Relaxed structures: AtCl3

In AtCl3, every Cl atom was replaced by F, Br or I. Each began in the structure of AtCl3, and the atoms and the lattice relaxed within its symmetry.

AtCl3 (Cmc21), relaxed in r2SCAN+D3(BJ) (VASP):
{"group": "Cmc2_1", "cell": {"a": 6.6, "b": 9.819, "c": 7.696}, "sites": [["At", "4a", 0, 0.169, 0.0142], ["Cl", "4a", 0, 0.0807, 0.6732], ["Cl", "4a", 0, 0.2742, 0.3033], ["Cl", "4a", 0, 0.3955, 0.8742]]}

AtCl3 (Cmc21), relaxed in rev-vdW-DF2 (CP2K):
{"group": "Cmc2_1", "cell": {"a": 6.605, "b": 9.215, "c": 8.129}, "sites": [["At", "4a", 0, 0.1618, 0.0038], ["Cl", "4a", 0, 0.1148, 0.6603], ["Cl", "4a", 0, 0.2484, 0.3019], ["Cl", "4a", 0, 0.4226, 0.8989]]}

AtF3 (Cmcm), relaxed in rVV10 (our DFT code):
{"group": "Cmcm", "cell": {"a": 5.278, "b": 7.671, "c": 7.02}, "sites": [["At", "4c", 0, 0.1016, 0.75], ["F", "4c", 0, 0.3705, 0.75], ["F", "8f", 0, 0.1581, 0.0596]]}

AtF3 (Cmcm), relaxed in rev-vdW-DF2 (CP2K):
{"group": "Cmcm", "cell": {"a": 5.309, "b": 7.701, "c": 7.075}, "sites": [["At", "4c", 0, 0.1071, 0.75], ["F", "4c", 0, 0.379, 0.75], ["F", "8f", 0, 0.1587, 0.062]]}

AtBr3 (Cmc21), relaxed in rev-vdW-DF2 (CP2K):
{"group": "Cmc2_1", "cell": {"a": 7.107, "b": 9.521, "c": 8.622}, "sites": [["At", "4a", 0, 0.1715, 0.9958], ["Br", "4a", 0, 0.1247, 0.6582], ["Br", "4a", 0, 0.2416, 0.3113], ["Br", "4a", 0, 0.4471, 0.8997]]}

AtI3 (Cmc21), relaxed in rVV10 (our DFT code):
{"group": "Cmc2_1", "cell": {"a": 7.593, "b": 9.961, "c": 9.395}, "sites": [["At", "4a", 0, 0.1983, 0.9799], ["I", "4a", 0, 0.1435, 0.6635], ["I", "4a", 0, 0.212, 0.3179], ["I", "4a", 0, 0.499, 0.9036]]}

AtI3 (Cmc21), relaxed in r2SCAN+D3(BJ) (VASP):
{"group": "Cmc2_1", "cell": {"a": 7.731, "b": 9.897, "c": 9.415}, "sites": [["At", "4a", 0, 0.2019, 0.9779], ["I", "4a", 0, 0.1433, 0.6756], ["I", "4a", 0, 0.2171, 0.3113], ["I", "4a", 0, 0.4947, 0.4001]]}

AtI3 (Cmc21), relaxed in rev-vdW-DF2 (CP2K):
{"group": "Cmc2_1", "cell": {"a": 7.739, "b": 10.082, "c": 9.449}, "sites": [["At", "4a", 0, 0.2016, 0.9799], ["I", "4a", 0, 0.1411, 0.6635], ["I", "4a", 0, 0.2126, 0.319], ["I", "4a", 0, 0.4988, 0.4025]]}

AtBr3 (Cmc21), held on the lattice of AtCl3, relaxed in rVV10 (our DFT code):
{"group": "Cmc2_1", "cell": {"a": 6.514, "b": 9.493, "c": 7.969}, "sites": [["At", "4a", 0, 0.1711, 0.0003], ["Br", "4a", 0, 0.1132, 0.6564], ["Br", "4a", 0, 0.256, 0.3204], ["Br", "4a", 0, 0.439, 0.8878]]}

AtBr3 (Cmc21), held on the lattice of AtCl3, relaxed in rev-vdW-DF2 (CP2K):
{"group": "Cmc2_1", "cell": {"a": 6.603, "b": 9.214, "c": 8.128}, "sites": [["At", "4a", 0, 0.1668, 0.9951], ["Br", "4a", 0, 0.1314, 0.6524], ["Br", "4a", 0, 0.2389, 0.3193], ["Br", "4a", 0, 0.4505, 0.8982]]}
